Relaxed structures: Fm-3m Rb2O(110) on Fd-3m Si(110)

2 cells of Rb2O(110) on 3 of Si(110), with [001] along [1-1-2]; the film is strained by −0.8% and −0.8% in the plane and +0.9% along its normal. The learned potential PET-MAD placed the film on the substrate, for up to three pairs of terminations. DFT then relaxed up to 6 Å on each side of the interface, with the rest of the substrate held and the rest of the film rigid, and the same atoms of each slab alone.

The interface (6 H, 16 O, 32 Rb and 72 Si atoms), relaxed in r2SCAN+rVV10:
126
Lattice="3.8403 5.431 0 -7.6806 5.431 0 0 0 56" pbc="T T F"
H 0.008 2.223 6.815
H -5.749 4.58 6.815
H -1.909 4.58 6.815
H 1.932 4.58 6.815
H -3.832 7.654 6.815
H 0.008 7.654 6.815
Si 0.008 1.355 8.032
Si -5.753 5.451 8.031
Si -1.913 5.451 8.031
Si 1.927 5.451 8.031
Si -3.832 6.786 8.032
Si 0.008 6.786 8.032
Si -3.835 2.723 9.931
Si 0.006 2.723 9.931
Si -5.754 4.077 9.93
Si -1.914 4.077 9.93
Si 1.927 4.077 9.93
Si -3.835 8.154 9.931
Si 0.004 1.359 11.844
Si -5.758 5.435 11.845
Si -1.918 5.435 11.845
Si 1.922 5.435 11.845
Si -3.836 6.79 11.844
Si 0.004 6.79 11.844
Si -3.84 2.716 13.758
Si 0 2.716 13.758
Si -5.76 4.073 13.758
Si -1.92 4.073 13.758
Si 1.92 4.073 13.758
Si -3.84 8.146 13.758
Si 0 1.358 15.679
Si -5.76 5.431 15.679
Si -1.92 5.431 15.679
Si 1.92 5.431 15.679
Si -3.84 6.789 15.679
Si 0 6.789 15.679
Si -3.84 2.716 17.599
Si 0 2.716 17.599
Si -5.76 4.073 17.599
Si -1.92 4.073 17.599
Si 1.92 4.073 17.599
Si -3.84 8.146 17.599
Si 0 1.358 19.519
Si -5.76 5.431 19.519
Si -1.92 5.431 19.519
Si 1.92 5.431 19.519
Si -3.84 6.789 19.519
Si 0 6.789 19.519
Si -3.84 2.716 21.439
Si 0 2.716 21.439
Si -5.76 4.073 21.439
Si -1.92 4.073 21.439
Si 1.92 4.073 21.439
Si -3.84 8.146 21.439
Si 0 1.358 23.359
Si -5.76 5.431 23.359
Si -1.92 5.431 23.359
Si 1.92 5.431 23.359
Si -3.84 6.789 23.359
Si 0 6.789 23.359
Si -0.008 2.729 25.244
Si -1.942 4.05 25.224
Si 1.95 4.034 25.28
Si -3.798 8.107 25.319
Si -0.034 8.138 25.301
Si -5.786 4.137 25.364
Si -1.863 5.293 27.199
Si 1.899 5.349 27.213
Si -0.005 6.7 27.171
Si -0.237 1.543 27.251
Si -5.836 5.66 27.321
Si -3.775 6.776 27.293
Si -1.701 9.125 28.525
Si -1.439 3.341 28.568
Si 0.218 7.939 29.163
Si -3.69 8.166 29.206
Si 2.321 4.434 29.333
Si 0.372 3.457 30.098
Rb -1.973 5.869 30.994
Rb -6.137 5.681 31.213
O 0.209 2.948 31.602
Rb -2.849 2.858 32.439
Rb -4.578 8.374 32.506
O -3.923 5.578 32.67
Rb 0.848 4.382 34.504
Rb -0.721 1.403 34.631
Rb -4.911 4.226 34.736
Rb -2.708 6.804 34.743
O 0.241 6.976 34.732
O -3.958 9.65 34.776
Rb -2.81 2.855 37.087
O 0.071 2.855 37.087
Rb -6.65 5.57 37.087
O -3.77 5.57 37.087
Rb -0.889 5.57 37.087
Rb -4.73 8.286 37.087
Rb -0.889 1.497 39.48
Rb -4.73 4.212 39.48
Rb 1.031 4.212 39.48
Rb -2.81 6.928 39.48
O 0.071 6.928 39.48
O -3.77 9.643 39.48
Rb -2.81 2.855 41.872
O 0.071 2.855 41.872
Rb -6.65 5.57 41.872
O -3.77 5.57 41.872
Rb -0.889 5.57 41.872
Rb -4.73 8.286 41.872
Rb -0.889 1.497 44.264
Rb -4.73 4.212 44.264
Rb 1.031 4.212 44.264
Rb -2.81 6.928 44.264
O 0.071 6.928 44.264
O -3.77 9.643 44.264
Rb -2.805 2.863 46.658
Rb -6.645 5.579 46.658
Rb -0.896 5.556 46.657
Rb -4.737 8.272 46.657
O 0.067 2.85 46.846
O -3.773 5.565 46.846
O 0.067 6.925 48.806
O -3.773 9.64 48.806
Rb -0.924 1.444 49.171
Rb -4.764 4.159 49.171
Rb 1.075 4.262 49.175
Rb -2.766 6.978 49.175

The strained slab of Fm-3m Rb2O(110) alone (16 O and 32 Rb atoms), relaxed in r2SCAN+rVV10:
48
Lattice="3.8403 5.431 0 -7.6806 5.431 0 0 0 30.24" pbc="T T F"
Rb -2.791 2.858 6.666
Rb -0.946 5.471 6.667
Rb -6.631 5.573 6.666
Rb -4.787 8.186 6.667
O 0.05 2.806 6.993
O -3.79 5.522 6.993
O 0.05 6.879 8.983
O -3.79 9.594 8.983
Rb -0.919 1.436 9.15
Rb -4.759 4.151 9.15
Rb 1.019 4.176 9.15
Rb -2.822 6.892 9.15
Rb -2.832 2.805 11.53
O 0.048 2.805 11.53
Rb -6.672 5.521 11.53
O -3.792 5.52 11.53
Rb -0.912 5.521 11.53
Rb -4.752 8.236 11.53
Rb -0.912 1.447 13.922
Rb -4.752 4.163 13.922
Rb 1.009 4.163 13.922
Rb -2.832 6.878 13.922
O 0.048 6.878 13.922
O -3.792 9.594 13.922
Rb -2.832 2.805 16.315
O 0.048 2.805 16.315
Rb -6.672 5.521 16.315
O -3.792 5.52 16.315
Rb -0.912 5.521 16.315
Rb -4.752 8.236 16.315
Rb -0.912 1.447 18.707
Rb -4.752 4.163 18.707
Rb 1.009 4.163 18.707
Rb -2.832 6.878 18.707
O 0.048 6.878 18.707
O -3.792 9.594 18.707
Rb -2.827 2.813 21.1
Rb -6.667 5.529 21.1
Rb -0.918 5.507 21.1
Rb -4.759 8.222 21.1
O 0.045 2.8 21.288
O -3.796 5.516 21.288
O 0.045 6.875 23.249
O -3.796 9.591 23.249
Rb -0.946 1.394 23.613
Rb -4.786 4.11 23.613
Rb 1.053 4.212 23.618
Rb -2.788 6.928 23.618
